Relaxed crystal structures

Fe4F13 (C2/m), relaxed in r2SCAN+U:
{"group": "C2/m", "cell": {"a": 10.598, "b": 7.624, "c": 7.511, "beta": 134.07}, "sites": [["Fe", "4e", 0.25, 0.25, 0], ["Fe", "4f", 0.25, 0.25, 0.5], ["F", "2a", 0, 0, 0], ["F", "4i", 0.2563, 0, 0.0616], ["F", "4i", 0.2723, 0, 0.4791], ["F", "8j", 0.0009, 0.2333, 0.7126], ["F", "8j", 0.2142, 0.2979, 0.214]]}

Fe4F13 (C2), relaxed in r2SCAN+U:
{"group": "C2", "cell": {"a": 7.628, "b": 7.666, "c": 7.696, "beta": 91.07}, "sites": [["Fe", "4c", 0.2449, 0.2524, 0.2496], ["Fe", "4c", 0.2547, 0.25, 0.7501], ["F", "2a", 0, 0.0063, 0], ["F", "4c", 0.2021, 0.0011, 0.2444], ["F", "4c", 0.2252, 0.0012, 0.7403], ["F", "4c", -0.0054, 0.2908, 0.2417], ["F", "4c", -0.0051, 0.7142, 0.2628], ["F", "4c", 0.2605, 0.2482, 0.0002], ["F", "4c", 0.2386, 0.2521, 0.4999]]}

Fe4F13 (Cm), relaxed in PBE+U:
{"group": "Cm", "cell": {"a": 10.865, "b": 7.842, "c": 7.723, "beta": 134.26}, "sites": [["Fe", "4b", 0, 0.2451, 0], ["Fe", "4b", 0.001, 0.2498, 0.5009], ["F", "2a", 0.0126, 0, 0.9735], ["F", "2a", 0.2829, 0, 0.9961], ["F", "2a", 0.4916, 0, 0.0294], ["F", "2a", 0.5, 0, 0.4788], ["F", "2a", 0.9968, 0, 0.5251], ["F", "4b", 0.0169, 0.2832, 0.7677], ["F", "4b", 0.2498, 0.2565, 0.2655], ["F", "4b", 0.2518, 0.2618, 0.7283], ["F", "4b", 0.4903, 0.2889, 0.2394]]}

FeF3 (Immm), relaxed in r2SCAN+U:
{"group": "Immm", "cell": {"a": 5.185, "b": 5.72, "c": 9.09}, "sites": [["Fe", "4i", 0, 0, 0.1674], ["F", "4e", 0.2299, 0, 0], ["F", "8l", 0, 0.266, 0.2689]]}

FeF3 (Immm), relaxed in PBE+U:
{"group": "Immm", "cell": {"a": 5.666, "b": 6.03, "c": 9.47}, "sites": [["Fe", "4i", 0, 0, 0.1607], ["F", "4e", 0.2175, 0, 0], ["F", "8l", 0, 0.2551, 0.2561]]}
